Relaxed structures from a DFT study of an O vacancy near the interface of amorphous Al2O3 on bixbyite In2O3(001)

They can include metastable forms and reference structures, such as a clean host or a free molecule. Learned potentials proposed many of the starting structures, and made any amorphous part.

A reaction's end (Al44HIn48O137, charge +1), relaxed in r2SCAN:
230
Lattice="10.1571 0 0 0 10.1571 0 0 0 26.5713" pbc="T T T"
H 1.14 1.095 0.169
O 6.491 3.936 0.193
O 1.905 4.482 0.164
O 3.948 9.352 0.336
In 2.621 7.704 0.95
In 0.067 4.929 1.065
In 0.124 9.788 1.125
In 7.83 2.651 1.201
In 2.752 2.854 1.182
In 5.302 5.39 1.198
In 7.579 7.697 1.161
In 5.256 0.519 1.34
O 9.246 1.216 2.14
O 1.169 6.408 2.132
O 4.191 4.005 2.238
O 6.303 9.053 2.163
O 3.974 6.749 2.304
O 1.699 9.147 2.383
O 3.596 1.333 2.496
O 8.739 4.121 2.5
O 6.746 6.285 2.514
O 9.047 8.615 2.487
O 1.355 3.611 2.626
O 6.455 1.696 2.678
In 2.63 5.223 3.332
In 7.8 0.087 3.385
In 9.968 2.674 3.703
In 0.464 7.729 3.672
In 5.487 7.713 3.679
In 4.884 2.671 3.792
In 2.629 0.144 3.987
In 7.769 5.21 4.071
O 3.973 8.709 4.736
O 1.334 1.701 4.832
O 6.423 3.667 4.838
O 9.081 6.795 4.812
O 8.729 1.262 4.891
O 3.632 4.128 4.911
O 1.71 6.343 4.882
O 6.757 9.161 4.874
O 6.3 6.422 5.241
O 1.226 9.104 5.197
O 4.066 1.313 5.258
O 9.194 4.022 5.271
In 0.138 0.49 6.242
In 2.667 2.696 6.245
In 0.135 5.577 6.246
In 2.655 7.774 6.225
In 7.734 7.765 6.234
In 5.206 9.957 6.218
In 7.761 2.691 6.252
In 5.205 4.892 6.261
O 6.312 1.359 7.182
O 1.255 4.045 7.217
O 4.083 6.439 7.201
O 9.167 9.112 7.181
O 3.623 9.207 7.54
O 1.703 1.276 7.585
O 6.788 4.127 7.571
O 8.717 6.356 7.566
O 1.322 6.817 7.65
O 6.393 8.748 7.634
O 9.103 1.725 7.658
O 4.011 3.658 7.676
In 7.736 0.165 8.415
In 2.672 5.247 8.449
In 0.485 2.705 8.781
In 5.563 2.71 8.793
In 4.85 7.796 8.765
In 9.941 7.79 8.776
In 2.671 0.173 9.116
In 7.758 5.254 9.112
O 6.41 6.838 9.847
O 6.786 1.293 9.946
O 4.004 1.746 9.938
O 9.111 3.679 9.881
O 1.322 8.768 9.892
O 8.715 9.223 9.944
O 1.704 4.136 9.995
O 3.626 6.391 9.973
O 6.359 4.076 10.319
O 9.188 6.447 10.342
O 4.083 9.164 10.319
O 1.246 1.375 10.362
In 5.188 0.547 11.332
In 7.788 2.729 11.289
In 0.139 4.898 11.319
In 5.25 5.629 11.298
In 2.675 7.836 11.309
In 7.722 7.807 11.293
In 0.112 10.01 11.312
In 2.671 2.697 11.358
O 4.129 4.06 12.179
O 6.277 9.152 12.237
O 9.183 1.393 12.384
O 1.234 6.45 12.351
O 6.42 1.836 12.627
O 6.804 6.385 12.624
O 8.762 4.139 12.663
O 4.027 6.903 12.695
O 9.092 8.783 12.656
O 1.679 9.215 12.666
O 1.367 3.673 12.777
O 3.619 1.336 12.855
In 7.673 0.159 13.427
In 2.735 5.298 13.4
In 4.932 2.787 13.838
In 0.406 7.764 13.812
In 9.992 2.759 13.94
In 5.507 7.781 13.94
In 7.893 5.345 14.172
In 2.547 0.105 14.28
O 3.902 4.346 14.836
O 8.939 7.008 14.911
O 6.974 8.998 14.881
O 4.15 9.102 15.014
O 1.076 1.46 15.114
O 6.736 3.617 15.062
O 8.689 1.156 15.199
O 5.806 1.307 15.18
O 6.13 6.204 15.279
O 2.125 6.325 15.251
O 9.372 4.192 15.388
O 1.11 8.949 15.447
Al 7.268 2.049 15.772
Al 7.991 8.107 15.94
Al 4.77 0.226 16.065
Al 10.138 0.214 16.107
Al 6.008 4.76 16.23
O 3.352 1.241 16.326
Al 3.104 5.002 16.299
O 1.656 3.938 16.463
Al 1.728 7.38 16.66
Al 1.909 2.146 16.767
Al 0.098 4.819 16.766
O 9.126 9.091 16.924
O 4.646 4.122 17.164
O 0.195 6.548 17.258
O 7.468 4.901 17.368
O 7.039 7.654 17.352
O 7.342 2.124 17.537
O 5.649 10.008 17.514
O 0.607 1.132 17.555
O 3.05 6.27 17.598
O 1.449 8.591 17.995
Al 9.851 8.134 18.328
Al 8.033 3.527 18.409
O 9.805 4.002 18.394
Al 7.45 6.327 18.381
O 2.42 2.829 18.545
Al 5.872 8.463 18.46
Al 4.146 3.237 18.589
Al 6.552 0.89 18.682
O 4.2 8.233 18.953
O 5.934 6.497 19.237
Al 0.74 0.721 19.284
Al 3.825 6.42 19.288
Al 2.59 8.765 19.301
O 5.019 1.844 19.364
O 8.766 6.969 19.418
Al 1.101 3.603 19.492
O 6.837 9.448 19.557
O 9.746 9.519 19.629
O 6.924 3.947 19.703
O 4.199 4.577 19.725
O 2.439 0.292 19.774
O 7.736 1.479 20.001
O 2.205 7.252 20.111
O 0.291 2.186 20.229
Al 5.894 5.28 20.605
Al 8.225 9.872 20.637
Al 3.96 1.005 20.738
O 1.826 4.706 20.695
Al 6.518 2.582 20.877
O 4.384 6.33 21.218
Al 8.496 6.823 21.217
Al 1.555 6.333 21.441
Al 3.62 4.197 21.519
Al 9.318 2.284 21.639
O 3.114 2.391 21.562
O 5.605 1.195 21.67
O 7.251 5.722 21.701
O 3.75 9.457 21.726
O 5.448 3.917 21.786
O 7.857 8.404 21.779
O 9.998 6.173 21.937
O 9.132 0.547 22.034
O 7.789 2.984 22.083
Al 4.019 7.714 22.214
O 0.223 3.362 22.637
O 2.368 7.305 22.759
O 1.464 0.89 22.924
Al 1.906 2.748 22.954
Al 6.911 4.236 23.067
O 2.829 4.378 23.146
Al 2.925 10.121 23.125
Al 9.949 4.986 23.348
Al 6.936 8.296 23.332
Al 10.126 0.035 23.39
Al 5.825 1.187 23.393
O 5.217 7.754 23.535
O 0.134 8.54 23.944
O 4.219 0.812 23.995
O 6.92 10.01 23.98
O 8.422 4.7 24.115
O 6.18 2.712 24.161
O 6.101 5.371 24.17
O 7.961 7.386 24.413
O 0.902 5.805 24.479
Al 1.761 7.63 24.496
O 2.568 9.306 24.62
O 9.436 1.006 24.777
O 1.715 2.839 24.761
Al 4.857 6.359 24.918
Al 2.431 4.753 25.021
Al 7.504 5.813 25.225
Al 7.88 0.315 25.414
O 3.153 6.758 25.354
Al 9.452 7.768 25.398
Al 3.621 0.248 25.577
Al 0.301 2.241 25.568
Al 5.326 3.189 25.623
O 4.202 4.56 25.592
O 6.067 6.725 26.283
O 0.898 8.034 26.285
O 8.602 9.121 26.33
O 4.172 1.864 26.363
O 6.877 1.135 26.543
O 8.803 6.327 26.515
O 9.484 3.22 26.561

A reaction's end (Al44HIn48O137, charge +1), relaxed in r2SCAN:
230
Lattice="10.1571 0 0 0 10.1571 0 0 0 26.5713" pbc="T T T"
O 6.655 4.104 0.086
O 3.76 9.581 0.285
In 0.124 4.893 0.963
In 2.562 7.892 0.973
In 5.313 5.491 1.149
In 7.83 2.72 1.202
In 2.852 2.88 1.236
In 7.641 7.768 1.171
In 0.202 10.103 1.18
In 5.254 0.564 1.253
O 1.202 6.41 2.038
O 6.287 9.118 2.137
O 4.238 4.099 2.237
O 3.966 6.855 2.241
O 9.172 1.377 2.288
O 3.624 1.371 2.518
O 1.378 3.7 2.52
O 8.771 4.218 2.466
O 6.749 6.362 2.494
O 9.084 8.764 2.457
O 1.688 9.185 2.463
O 6.416 1.773 2.632
In 2.654 5.313 3.308
In 7.77 0.179 3.4
In 0.447 7.784 3.63
In 9.973 2.778 3.711
In 5.484 7.786 3.652
In 4.897 2.721 3.8
In 2.634 0.198 4.021
In 7.766 5.271 4.041
O 3.973 8.755 4.746
O 1.332 1.783 4.812
O 6.43 3.724 4.836
O 1.693 6.411 4.841
O 9.074 6.861 4.786
O 8.71 1.319 4.949
O 3.623 4.187 4.892
O 6.745 9.218 4.866
O 6.292 6.478 5.219
O 1.216 9.164 5.217
O 4.065 1.37 5.272
O 9.187 4.093 5.261
In 0.122 0.544 6.242
In 2.659 2.755 6.243
In 0.129 5.64 6.231
In 2.64 7.827 6.219
In 7.726 7.816 6.221
In 5.2 10.002 6.227
In 7.759 2.744 6.265
In 5.204 4.949 6.25
O 6.302 1.404 7.192
O 1.242 4.097 7.21
O 4.069 6.485 7.192
O 9.154 9.156 7.187
O 3.615 9.248 7.544
O 1.696 1.325 7.578
O 6.776 4.174 7.57
O 8.705 6.398 7.554
O 1.311 6.862 7.637
O 6.384 8.785 7.632
O 9.093 1.773 7.682
O 4.006 3.708 7.668
In 7.728 0.204 8.418
In 2.659 5.287 8.443
In 0.481 2.746 8.783
In 5.549 2.745 8.792
In 4.841 7.831 8.762
In 9.925 7.827 8.771
In 2.655 0.206 9.113
In 7.753 5.288 9.11
O 6.397 6.865 9.847
O 3.993 1.773 9.934
O 9.101 3.711 9.89
O 1.31 8.794 9.89
O 8.699 9.251 9.95
O 6.773 1.322 9.95
O 1.698 4.167 9.994
O 3.616 6.421 9.969
O 6.354 4.103 10.319
O 9.18 6.475 10.339
O 4.068 9.191 10.32
O 1.233 1.401 10.362
In 5.179 0.567 11.329
In 7.779 2.749 11.292
In 0.127 4.92 11.322
In 5.238 5.648 11.294
In 7.708 7.826 11.294
In 2.664 7.858 11.307
In 0.098 10.032 11.312
In 2.66 2.717 11.356
O 4.121 4.075 12.175
O 6.262 9.167 12.242
O 9.171 1.408 12.393
O 1.225 6.465 12.351
O 6.412 1.849 12.629
O 6.793 6.396 12.629
O 8.757 4.152 12.673
O 4.013 6.915 12.695
O 9.077 8.797 12.658
O 1.661 9.228 12.664
O 1.355 3.684 12.779
O 3.605 1.347 12.856
In 7.657 0.163 13.435
In 2.727 5.306 13.399
In 4.923 2.791 13.836
In 0.385 7.773 13.807
In 9.989 2.762 13.948
In 5.497 7.778 13.944
In 7.879 5.342 14.179
In 2.533 0.107 14.279
O 3.882 4.33 14.832
O 8.93 7 14.915
O 6.964 8.986 14.888
O 4.133 9.103 15.009
O 1.066 1.453 15.132
O 6.728 3.612 15.064
O 8.68 1.142 15.205
O 5.797 1.299 15.175
O 6.119 6.19 15.292
O 2.117 6.308 15.252
O 9.36 4.173 15.41
O 1.095 8.94 15.446
Al 7.26 2.043 15.768
Al 7.976 8.091 15.948
Al 4.757 0.223 16.062
Al 10.125 0.201 16.119
Al 6.01 4.744 16.248
Al 3.095 4.978 16.296
O 3.347 1.239 16.353
O 1.646 3.919 16.48
Al 1.713 7.356 16.655
Al 1.893 2.131 16.785
Al 0.087 4.792 16.794
O 9.111 9.073 16.933
O 4.64 4.098 17.168
O 0.185 6.524 17.267
O 7.473 4.872 17.388
O 7.031 7.621 17.365
O 7.326 2.11 17.529
O 5.643 9.978 17.5
O 0.594 1.115 17.578
O 3.047 6.24 17.593
O 1.442 8.567 17.986
Al 9.842 8.111 18.33
Al 8.035 3.486 18.433
O 9.812 3.98 18.44
Al 7.437 6.296 18.401
Al 5.859 8.444 18.451
O 2.404 2.814 18.571
Al 4.138 3.199 18.589
Al 6.537 0.869 18.669
O 4.197 8.191 18.958
O 5.908 6.448 19.247
Al 0.743 0.704 19.309
O 4.999 1.791 19.34
Al 3.83 6.368 19.273
Al 2.584 8.722 19.289
O 8.756 6.94 19.43
Al 1.115 3.581 19.55
O 6.817 9.422 19.556
O 9.746 9.495 19.63
O 6.91 3.916 19.709
O 4.183 4.524 19.741
O 2.44 0.245 19.782
O 7.728 1.456 19.96
O 2.194 7.182 20.067
O 0.309 2.169 20.289
Al 5.878 5.226 20.609
Al 8.213 9.855 20.618
Al 3.996 0.96 20.72
O 1.851 4.645 20.834
Al 6.571 2.551 20.895
Al 8.492 6.78 21.23
O 4.362 6.238 21.258
Al 1.533 6.328 21.426
O 3.131 2.332 21.548
Al 3.628 4.124 21.575
O 5.638 1.176 21.669
Al 9.392 2.25 21.737
O 7.225 5.701 21.712
O 3.821 9.399 21.686
O 5.463 3.871 21.804
O 7.882 8.377 21.77
O 9.988 6.082 21.924
O 9.096 0.518 22.016
O 7.867 3.009 22.058
Al 4.052 7.666 22.191
O 2.365 7.324 22.698
O 1.452 0.754 22.782
O 0.324 3.23 22.83
Al 1.988 2.531 22.998
Al 6.95 4.234 23.058
Al 2.927 10.009 23.063
Al 6.987 8.268 23.328
Al 10.102 10.106 23.336
Al 5.77 1.169 23.409
O 2.923 4.083 23.374
Al 9.994 4.912 23.376
O 5.27 7.728 23.489
O 4.109 0.882 23.918
O 0.112 8.472 23.892
O 6.844 9.969 23.986
O 6.194 2.697 24.142
O 8.449 4.664 24.113
O 6.101 5.305 24.213
O 1.007 5.759 24.384
O 7.977 7.295 24.386
Al 1.749 7.649 24.456
O 2.537 9.307 24.582
O 9.352 0.902 24.682
Al 4.987 6.49 24.89
O 1.833 2.001 24.986
Al 2.625 5.026 24.98
O 3.236 6.763 25.155
Al 7.536 5.718 25.296
Al 7.833 0.241 25.407
Al 9.457 7.734 25.397
Al 3.364 0.51 25.518
H 1.998 2.891 25.499
Al 5.41 3.338 25.58
Al 0.191 1.822 25.802
O 4.284 4.706 25.784
O 0.968 7.829 26.154
O 4.253 2.009 26.331
O 1.867 4.096 26.345
O 6.119 6.837 26.269
O 8.557 9.046 26.283
O 9.521 3.137 26.526
O 8.845 6.282 26.519
O 6.935 1.155 26.553

A reaction's end (Al44HIn48O137, charge +1), relaxed in HSE06:
230
Lattice="10.1571 0 0 0 10.1571 0 0 0 26.5713" pbc="T T T"
O 6.851 1.102 0.013
O 8.813 6.352 0.016
O 9.347 3.307 0.093
O 6.277 3.891 0.24
O 1.891 4.474 0.238
O 3.977 9.395 0.364
H 1.391 1.13 0.497
In 2.634 7.773 1.024
In 0.189 9.903 1.145
In 2.603 2.743 1.228
In 0.052 4.904 1.199
In 7.635 7.754 1.194
In 7.734 2.659 1.254
In 5.327 5.425 1.321
In 5.256 0.532 1.382
O 9.2 1.253 2.18
O 4.097 4.018 2.228
O 1.169 6.42 2.168
O 6.322 9.065 2.191
O 3.985 6.781 2.351
O 3.61 1.33 2.549
O 6.777 6.336 2.548
O 9.085 8.677 2.496
O 1.712 9.151 2.465
O 8.668 4.12 2.566
O 6.425 1.704 2.722
O 1.29 3.629 2.678
In 2.613 5.226 3.348
In 7.806 0.101 3.411
In 5.503 7.749 3.718
In 0.466 7.754 3.698
In 4.844 2.699 3.803
In 9.923 2.67 3.752
In 2.634 0.151 4.043
In 7.756 5.227 4.128
O 9.081 6.812 4.832
O 3.985 8.722 4.779
O 8.715 1.266 4.932
O 1.319 1.704 4.857
O 6.395 3.678 4.859
O 3.615 4.137 4.93
O 1.703 6.354 4.901
O 6.762 9.176 4.901
O 1.23 9.111 5.245
O 4.06 1.33 5.293
O 9.171 4.034 5.313
O 6.295 6.435 5.268
In 2.653 7.775 6.248
In 5.202 9.971 6.246
In 0.133 0.495 6.272
In 2.655 2.702 6.267
In 7.742 2.697 6.279
In 5.192 4.896 6.279
In 0.135 5.586 6.263
In 7.735 7.777 6.26
O 6.309 1.363 7.209
O 1.25 4.049 7.231
O 4.075 6.44 7.217
O 9.162 9.118 7.205
O 1.696 1.281 7.607
O 6.773 4.131 7.585
O 8.715 6.362 7.578
O 3.623 9.205 7.562
O 9.095 1.726 7.676
O 4.005 3.664 7.691
O 1.317 6.815 7.666
O 6.388 8.758 7.651
In 7.734 0.169 8.434
In 2.665 5.247 8.46
In 0.481 2.705 8.793
In 5.554 2.711 8.808
In 4.847 7.795 8.776
In 9.938 7.79 8.789
In 2.667 0.169 9.13
In 7.756 5.251 9.119
O 6.404 6.83 9.85
O 4.005 1.732 9.944
O 9.104 3.675 9.885
O 1.319 8.766 9.901
O 6.778 1.294 9.959
O 1.698 4.13 9.996
O 3.624 6.391 9.975
O 8.714 9.219 9.95
O 6.361 4.072 10.321
O 9.183 6.442 10.344
O 4.079 9.159 10.329
O 1.246 1.37 10.371
In 5.19 0.539 11.339
In 7.777 2.721 11.296
In 0.134 4.889 11.312
In 5.244 5.616 11.293
In 2.678 7.829 11.312
In 7.717 7.803 11.288
In 0.112 10.008 11.315
In 2.675 2.689 11.357
O 4.131 4.044 12.168
O 6.285 9.148 12.241
O 1.233 6.437 12.348
O 9.169 1.38 12.384
O 6.419 1.82 12.647
O 8.757 4.128 12.646
O 6.799 6.377 12.609
O 9.089 8.782 12.644
O 4.029 6.885 12.688
O 1.679 9.199 12.663
O 3.631 1.314 12.849
O 1.357 3.661 12.755
In 7.672 0.14 13.439
In 2.738 5.277 13.373
In 0.389 7.755 13.783
In 4.925 2.742 13.86
In 9.997 2.736 13.914
In 5.524 7.758 13.927
In 7.886 5.326 14.145
In 2.584 0.061 14.273
O 3.844 4.269 14.802
O 8.928 6.991 14.871
O 6.984 8.971 14.894
O 4.179 9.055 14.999
O 1.079 1.408 15.053
O 6.733 3.595 15.085
O 8.694 1.135 15.202
O 5.823 1.266 15.221
O 2.143 6.279 15.235
O 9.353 4.17 15.339
O 6.146 6.183 15.261
O 1.123 8.893 15.427
Al 7.277 2.029 15.781
Al 7.999 8.07 15.951
Al 4.806 0.145 16.087
Al 10.154 0.17 16.068
O 3.366 1.169 16.241
Al 6.042 4.767 16.241
Al 3.069 4.947 16.264
O 1.623 3.874 16.415
Al 1.695 7.33 16.626
Al 1.941 2.091 16.689
Al 0.084 4.793 16.704
O 9.158 9.055 16.91
O 4.649 4.127 17.107
O 0.146 6.525 17.194
O 7.456 4.902 17.408
O 7.077 7.62 17.389
O 0.668 1.071 17.49
O 7.334 2.087 17.556
O 2.878 6.147 17.612
O 5.589 9.922 17.606
O 1.503 8.525 17.997
O 9.785 3.968 18.308
Al 9.906 8.11 18.329
Al 8.024 3.508 18.399
Al 7.603 6.334 18.424
O 2.495 2.781 18.452
Al 4.199 3.236 18.535
Al 5.892 8.327 18.598
Al 6.562 0.84 18.696
O 4.189 7.987 18.989
Al 0.799 0.674 19.207
Al 1.123 3.579 19.32
Al 2.646 8.724 19.314
O 5.072 1.877 19.383
Al 3.37 6.226 19.36
O 6.276 6.639 19.489
O 8.941 6.931 19.452
O 4.338 4.598 19.643
O 6.867 9.454 19.602
O 9.784 9.51 19.581
O 2.51 0.275 19.729
O 6.988 3.936 19.749
O 7.799 1.494 20.038
O 0.333 2.151 20.072
O 1.94 4.887 20.214
O 2.126 7.346 20.259
Al 5.957 5.32 20.618
Al 8.307 9.783 20.645
Al 3.932 1.043 20.742
Al 6.451 2.572 20.864
O 4.26 6.257 21.247
Al 8.586 6.74 21.244
Al 9.159 2.232 21.353
Al 3.644 4.287 21.384
O 3.076 2.501 21.512
Al 1.687 6.232 21.587
O 5.543 1.213 21.675
O 5.421 3.951 21.794
O 7.343 5.625 21.8
O 7.929 8.332 21.785
O 3.717 9.518 21.775
O 9.214 0.538 21.967
O 10.097 6.148 21.994
O 7.688 2.845 22.138
O 0.049 3.417 22.231
Al 4.001 7.741 22.212
Al 1.692 2.921 22.713
O 2.383 4.715 22.652
O 2.4 7.407 22.859
O 1.492 1.104 23.076
Al 6.908 4.166 23.056
Al 2.927 0.082 23.173
Al 7.006 8.233 23.337
Al 10.106 0.24 23.449
Al 5.868 1.179 23.389
Al 0.022 4.96 23.357
O 5.276 7.651 23.483
O 4.271 0.843 24.035
O 0.139 8.762 24.03
O 6.933 9.962 23.97
O 6.186 2.698 24.2
O 8.655 4.452 24.261
O 6.253 5.292 24.251
O 1.081 3.557 24.425
O 8.055 7.304 24.403
Al 1.786 7.795 24.546
O 0.792 6.13 24.597
O 9.237 1.278 24.695
O 2.587 9.414 24.662
Al 4.87 6.28 24.876
Al 9.602 3.021 25.008
O 4.026 4.538 25.126
Al 2.256 5.03 25.189
Al 7.568 5.816 25.309
Al 7.859 0.324 25.427
O 3.156 6.793 25.437
Al 9.54 7.768 25.401
Al 3.642 0.306 25.622
Al 5.179 3.236 25.553
O 4.072 1.941 26.348
O 6.049 6.656 26.289
O 8.634 9.145 26.308
O 0.941 8.159 26.358

A reaction's end (Al44HIn48O137, charge +1), relaxed in HSE06:
230
Lattice="10.1571 0 0 0 10.1571 0 0 0 26.5713" pbc="T T T"
O 6.9 1.143 0.009
O 8.79 6.341 0.028
O 9.391 3.284 0.085
O 6.311 3.915 0.236
O 1.914 4.551 0.26
O 3.768 9.518 0.504
In 2.452 7.463 0.981
In 0.431 0.122 1.143
In 2.567 2.75 1.241
In 0.026 4.909 1.179
In 7.728 7.825 1.24
H 3.153 9.782 1.23
In 7.774 2.71 1.27
In 5.337 5.442 1.325
In 5.354 0.649 1.363
O 6.306 9.115 2.149
O 4.107 4.008 2.229
O 1.081 6.394 2.229
O 9.199 1.362 2.258
O 3.945 6.754 2.331
O 1.84 9.121 2.412
O 3.655 1.304 2.534
O 6.777 6.4 2.542
O 9.14 8.794 2.512
O 8.668 4.186 2.565
O 6.467 1.766 2.748
O 1.296 3.662 2.705
In 7.845 0.143 3.43
In 2.616 5.22 3.388
In 0.464 7.819 3.697
In 5.504 7.791 3.693
In 4.861 2.722 3.815
In 9.934 2.722 3.795
In 2.666 0.155 4.057
In 7.757 5.272 4.131
O 9.088 6.849 4.834
O 4.005 8.731 4.794
O 1.343 1.721 4.861
O 6.407 3.712 4.872
O 3.629 4.15 4.948
O 1.711 6.387 4.908
O 6.771 9.203 4.885
O 8.728 1.295 4.978
O 1.246 9.14 5.239
O 4.078 1.347 5.294
O 9.171 4.072 5.324
O 6.294 6.468 5.262
In 0.146 0.518 6.284
In 2.669 2.714 6.281
In 7.75 2.723 6.297
In 5.207 4.922 6.289
In 0.144 5.618 6.267
In 2.665 7.789 6.255
In 7.742 7.803 6.257
In 5.219 9.987 6.252
O 6.317 1.382 7.219
O 1.257 4.068 7.232
O 4.085 6.456 7.226
O 9.174 9.137 7.208
O 1.707 1.296 7.616
O 6.78 4.151 7.596
O 8.72 6.383 7.581
O 3.633 9.222 7.565
O 9.104 1.746 7.697
O 4.015 3.681 7.7
O 1.326 6.835 7.673
O 6.399 8.775 7.651
In 7.746 0.186 8.44
In 2.671 5.26 8.466
In 0.491 2.722 8.802
In 5.559 2.724 8.817
In 4.857 7.809 8.781
In 9.943 7.804 8.794
In 2.673 0.178 9.138
In 7.767 5.265 9.126
O 4.011 1.739 9.949
O 9.111 3.689 9.894
O 6.411 6.84 9.853
O 1.326 8.776 9.907
O 6.784 1.303 9.965
O 1.707 4.14 10.002
O 3.632 6.4 9.979
O 8.72 9.229 9.956
O 6.37 4.081 10.327
O 9.192 6.452 10.35
O 4.086 9.166 10.333
O 1.253 1.378 10.377
In 5.197 0.543 11.344
In 7.784 2.727 11.301
In 0.14 4.896 11.32
In 5.249 5.621 11.295
In 2.683 7.833 11.316
In 7.723 7.809 11.293
In 0.118 10.014 11.321
In 2.682 2.693 11.363
O 4.139 4.046 12.17
O 6.291 9.15 12.244
O 9.174 1.383 12.389
O 1.241 6.439 12.353
O 6.426 1.821 12.65
O 6.806 6.378 12.611
O 9.094 8.786 12.649
O 8.765 4.129 12.65
O 4.034 6.885 12.691
O 1.682 9.2 12.667
O 1.363 3.662 12.76
O 3.636 1.313 12.851
In 7.675 0.139 13.445
In 2.746 5.276 13.379
In 0.391 7.754 13.786
In 4.931 2.736 13.864
In 10.006 2.732 13.918
In 5.53 7.75 13.93
In 7.888 5.319 14.149
In 2.59 0.056 14.277
O 3.849 4.259 14.805
O 8.931 6.983 14.871
O 6.987 8.962 14.896
O 4.183 9.043 14.997
O 1.082 1.398 15.058
O 6.737 3.581 15.086
O 8.698 1.122 15.206
O 5.828 1.252 15.218
O 2.151 6.265 15.24
O 9.356 4.159 15.342
O 6.146 6.166 15.26
O 1.128 8.882 15.431
Al 7.281 2.015 15.783
Al 8.002 8.059 15.952
Al 4.812 0.13 16.085
Al 0.001 0.157 16.071
O 3.372 1.156 16.24
Al 6.043 4.75 16.242
Al 3.073 4.928 16.269
O 1.626 3.857 16.419
Al 1.7 7.311 16.631
Al 1.945 2.074 16.693
Al 0.087 4.777 16.708
O 9.16 9.041 16.913
O 4.653 4.103 17.109
O 0.148 6.508 17.194
O 7.459 4.883 17.406
O 7.075 7.6 17.385
O 0.675 1.051 17.495
O 7.335 2.068 17.556
O 2.88 6.124 17.617
O 5.591 9.901 17.603
O 1.506 8.504 18.002
O 9.788 3.947 18.309
Al 9.908 8.094 18.329
Al 8.026 3.488 18.398
Al 7.604 6.315 18.419
O 2.5 2.754 18.451
Al 4.206 3.205 18.535
Al 5.892 8.304 18.595
Al 6.564 0.817 18.696
O 4.192 7.96 18.988
Al 0.806 0.651 19.212
Al 1.129 3.557 19.316
Al 2.65 8.695 19.319
O 5.076 1.845 19.387
Al 3.372 6.193 19.365
O 8.938 6.918 19.444
O 6.28 6.612 19.489
O 4.343 4.564 19.644
O 6.866 9.428 19.599
O 9.786 9.491 19.582
O 2.514 0.245 19.741
O 6.989 3.91 19.745
O 7.799 1.466 20.035
O 0.339 2.133 20.075
O 1.944 4.861 20.21
O 2.135 7.317 20.265
Al 5.963 5.288 20.616
Al 8.302 9.764 20.64
Al 3.941 1.011 20.75
Al 6.461 2.545 20.868
O 4.268 6.221 21.241
Al 8.578 6.726 21.233
Al 9.175 2.205 21.357
Al 3.657 4.245 21.385
O 3.087 2.465 21.511
Al 1.695 6.198 21.59
O 5.549 1.186 21.685
O 5.433 3.92 21.795
O 7.347 5.604 21.802
O 7.922 8.313 21.784
O 3.748 9.475 21.777
O 9.21 0.511 21.96
O 10.093 6.115 21.956
O 7.711 2.837 22.12
Al 4.013 7.698 22.203
O 0.076 3.368 22.265
O 2.403 4.67 22.647
Al 1.724 2.865 22.735
O 2.409 7.388 22.855
O 1.501 1.029 23.049
Al 6.934 4.137 23.059
Al 2.919 10.148 23.171
Al 10.147 4.931 23.31
Al 7.002 8.205 23.338
Al 10.104 0.201 23.434
Al 5.83 1.144 23.404
O 5.279 7.604 23.478
O 4.211 0.854 24.041
O 0.129 8.724 24.006
O 6.897 9.934 23.984
O 6.203 2.656 24.194
O 8.675 4.398 24.253
O 6.259 5.236 24.266
O 8.051 7.258 24.386
O 1.17 3.418 24.468
O 0.848 6 24.508
Al 1.771 7.719 24.55
O 9.238 1.25 24.668
O 2.609 9.355 24.69
Al 4.865 6.239 24.867
Al 9.647 2.977 24.999
O 4.027 4.492 25.1
Al 2.251 4.933 25.14
Al 7.54 5.811 25.344
Al 7.866 0.314 25.417
O 3.173 6.756 25.44
Al 9.495 7.798 25.401
Al 5.226 3.251 25.539
Al 3.504 0.408 25.622
O 0.937 7.973 26.25
O 6.016 6.643 26.269
O 8.582 9.116 26.278
O 4.133 1.942 26.372
